Relaxed surfaces of NaLiSn2 (R-3m)

Miller indices refer to the conventional cell with roughly a = 4.7 Å, c = 15.8 Å. A slab's termination, or an adsorbate's site, needn't be the most stable one. Unless it was free, the lattice is the bulk crystal's, which may come from another functional.

A (0001) slab (3 Li, 3 Na and 6 Sn atoms), relaxed in r2SCAN with the first 4 atoms held:
12
Lattice="4.717 0 0 -2.3585 4.085 0 0 0 29.1907" pbc="T T F"
Sn 0 2.723 12.843
Li 2.358 1.362 13.631
Sn 0 0 14.418
Na 0 2.723 16.347
Sn 0 0 7.68
Sn 2.358 1.362 9.073
Li 0 2.723 9.483
Na 0 0 11.064
Sn 2.358 1.362 18.319
Li 0 0 19.157
Sn 0 2.723 19.917
Na 2.358 1.362 21.652

A (01-15) slab (14 Li, 14 Na and 28 Sn atoms), relaxed in r2SCAN with the first 26 atoms held:
56
Lattice="9.0242 0 0 -2.4656 9.1061 0 0 0 32.6564" pbc="T T F"
Li 6.534 4.213 12.506
Li 5.302 8.766 12.506
Sn 4.006 3.528 13.589
Sn 2.773 8.081 13.589
Na 0.79 2.657 13.78
Na -0.443 7.21 13.78
Sn 6.598 1.786 13.971
Sn 5.365 6.339 13.971
Li 4.069 1.102 15.054
Li 2.836 5.655 15.054
Sn 1.54 0.417 16.137
Sn 0.307 4.97 16.137
Na 6.115 4.099 16.328
Na 4.883 8.652 16.328
Sn 2.899 3.228 16.519
Sn 1.667 7.781 16.519
Li 0.371 2.544 17.602
Li -0.862 7.097 17.602
Sn 6.866 1.859 18.685
Sn 5.633 6.412 18.685
Na 3.65 0.988 18.876
Na 2.417 5.541 18.876
Sn 0.434 0.117 19.067
Sn -0.799 4.67 19.067
Li 5.696 3.986 20.15
Li 4.464 8.539 20.15
Li 4.698 1.276 7.253
Sn 3.698 3.424 8.717
Sn 1.35 5.249 8.655
Sn 2.443 8.011 8.698
Na 6.875 4.328 8.841
Na 5.656 8.839 8.844
Sn 2.442 0.663 8.859
Na 4.876 1.314 11.038
Li 2.226 3.04 11.033
Na 3.649 5.879 11.003
Li 0.979 7.598 11.02
Sn 7.957 2.147 11.107
Sn 6.726 6.714 11.12
Sn 0.142 4.922 11.456
Sn 1.369 0.372 11.614
Sn 1.838 7.827 21.042
Sn 3.064 3.277 21.2
Sn 5.505 1.484 21.537
Sn 4.274 6.052 21.55
Li 2.227 0.6 21.637
Li 0.981 5.158 21.623
Na -1.669 6.884 21.618
Na -0.442 2.319 21.653
Na 5.356 3.871 23.816
Sn 0.764 7.535 23.797
Na 4.11 8.465 23.812
Sn -0.491 4.774 23.939
Sn 0.763 0.187 23.958
Sn 1.857 2.95 24.001
Li -1.491 6.922 25.404

A (01-18) slab (14 Li, 14 Na and 28 Sn atoms), relaxed in r2SCAN with the first 20 atoms held:
56
Lattice="9.4339 0 0 0 12.1732 0 0 0 27.5829" pbc="T T F"
Sn 0 5.711 11.567
Sn 4.717 5.711 11.567
Sn 2.358 7.633 12.369
Sn 7.075 7.633 12.369
Li 2.358 4.844 12.88
Li 7.075 4.844 12.88
Na 2.358 10.931 12.88
Na 7.075 10.931 12.88
Sn 2.358 2.056 13.391
Sn 7.075 2.056 13.391
Sn 0 3.977 14.192
Sn 4.717 3.977 14.192
Li 0 1.189 14.703
Li 4.717 1.189 14.703
Na 0 7.275 14.703
Na 4.717 7.275 14.703
Sn 0 10.573 15.214
Sn 4.717 10.573 15.214
Sn 2.358 0.322 16.016
Sn 7.075 0.322 16.016
Li 0.015 3.536 7.324
Na 0.008 10.014 7.641
Sn 4.712 1.07 8.049
Sn 0.007 0.887 8.301
Sn 7.094 2.738 8.568
Sn 2.342 2.757 8.632
Na 2.406 5.88 9.311
Na 7.027 5.857 9.31
Sn 2.41 9.397 9.773
Sn 7.024 9.399 9.791
Li 7.099 0.597 10.342
Sn 4.711 11.247 10.316
Li 2.334 0.614 10.385
Sn 0.003 11.201 10.711
Li 0.003 8.364 10.756
Na 4.732 2.633 10.986
Na 9.419 2.607 11.046
Li 4.712 8.917 11.796
Li 7.08 9.289 15.787
Na 2.374 3.426 16.537
Na 7.06 3.399 16.597
Li 2.355 9.841 16.827
Sn 2.355 7.005 16.872
Li 0.025 5.418 17.198
Li 4.693 5.435 17.241
Sn 7.081 6.959 17.267
Sn 4.769 8.807 17.792
Sn 9.383 8.809 17.81
Na 4.765 0.176 18.273
Na 9.387 0.152 18.272
Sn 0.016 3.275 18.951
Sn 4.699 3.294 19.015
Sn 2.351 5.146 19.282
Sn 7.08 4.963 19.534
Na 2.35 8.192 19.942
Li 2.344 2.497 20.258

A (10-11) slab (4 Li, 4 Na and 8 Sn atoms), relaxed in r2SCAN with the first 6 atoms held:
16
Lattice="4.717 0 0 -2.3585 5.6013 0 0 0 29.5405" pbc="T T F"
Na 2.358 0.993 12.224
Sn 0 3.195 13.076
Li 2.358 4.29 14.206
Sn 0 5.385 15.335
Na 0 1.986 16.187
Sn 2.358 4.188 17.039
Na 0 1.399 7.346
Sn 2.358 3.545 8.482
Sn 0 5.425 8.958
Li 0 2.682 10.316
Sn 2.358 4.486 11.334
Li 0 4.23 18.539
Sn 0 0.758 19.194
Na 2.358 3.101 20.389
Sn 0 5.48 20.989
Li 0 1.066 22.056
